Relaxed surfaces of TiGa2Rh3 (Cmme)

Miller indices refer to the conventional cell with roughly a = 5.8 Å, b = 6.5 Å, c = 8.8 Å. A slab's termination, or an adsorbate's site, needn't be the most stable one. Unless it was free, the lattice is the bulk crystal's, which may come from another functional.

A (001) slab (4 Ga, 6 Rh and 2 Ti atoms), relaxed in RPBE:
12
Lattice="4.4513 0 0 -0.5129 4.4217 0 0 0 23.5645" pbc="T T F"
Ga 0.728 3.316 7.535
Rh 0.985 1.105 8.816
Rh 2.954 3.316 8.816
Ti 3.21 1.105 10.159
Ga 0.728 3.316 10.357
Rh 0.985 1.105 11.782
Rh 2.954 3.316 11.782
Ga 3.21 1.105 13.208
Ti 0.728 3.316 13.405
Rh 0.985 1.105 14.748
Rh 2.954 3.316 14.748
Ga 3.21 1.105 16.029

A (001) slab with CO added as an adsorbate (1 C, 8 Ga, 1 O, 12 Rh and 4 Ti atoms), relaxed in RPBE with the first 14 atoms held:
26
Lattice="3.9385 4.4217 0 -4.9642 4.4217 0 0 0 23.5645" pbc="T T F"
Ga -3.723 3.316 6.285
Ga 0.728 3.316 6.285
Rh 0.985 1.105 7.566
Rh -1.497 3.316 7.566
Rh 2.954 3.316 7.566
Rh 0.472 5.527 7.566
Ti -1.241 1.105 8.909
Ti -1.754 5.527 8.909
Ga -3.723 3.316 9.107
Ga 0.728 3.316 9.107
Rh 0.985 1.105 10.532
Rh -1.497 3.316 10.532
Rh 2.954 3.316 10.532
Rh 0.472 5.527 10.532
Ga -1.208 1.092 11.961
Ga -1.798 5.521 11.959
Ti 0.731 3.334 12.138
Ti 0.207 7.73 12.11
Rh -1.54 3.286 13.44
Rh 0.441 5.54 13.412
Rh -1.947 7.731 13.471
Rh 0.951 1.257 13.811
Ga -1.598 5.435 14.78
Ga 2.471 5.403 14.784
C 0.909 2.037 15.517
O 0.899 2.455 16.609

A (001) slab with CO added as an adsorbate (1 C, 8 Ga, 1 O, 12 Rh and 4 Ti atoms), relaxed in RPBE with the first 14 atoms held:
26
Lattice="3.9385 4.4217 0 -4.9642 4.4217 0 0 0 23.5645" pbc="T T F"
Ga -3.723 3.316 6.285
Ga 0.728 3.316 6.285
Rh 0.985 1.105 7.566
Rh -1.497 3.316 7.566
Rh 2.954 3.316 7.566
Rh 0.472 5.527 7.566
Ti -1.241 1.105 8.909
Ti -1.754 5.527 8.909
Ga -3.723 3.316 9.107
Ga 0.728 3.316 9.107
Rh 0.985 1.105 10.532
Rh -1.497 3.316 10.532
Rh 2.954 3.316 10.532
Rh 0.472 5.527 10.532
Ga -1.204 1.072 11.992
Ga -1.8 5.568 11.959
Ti -3.717 3.311 12.121
Ti 0.741 3.305 12.104
Rh -1.45 3.323 13.408
Rh 0.47 5.478 13.408
Rh -3.985 5.404 13.674
Rh -1.887 7.757 13.674
Ga -1.683 5.464 14.759
Ga -1.553 1.383 14.911
C -0.713 8.563 15.178
O -4.39 3.913 16.316
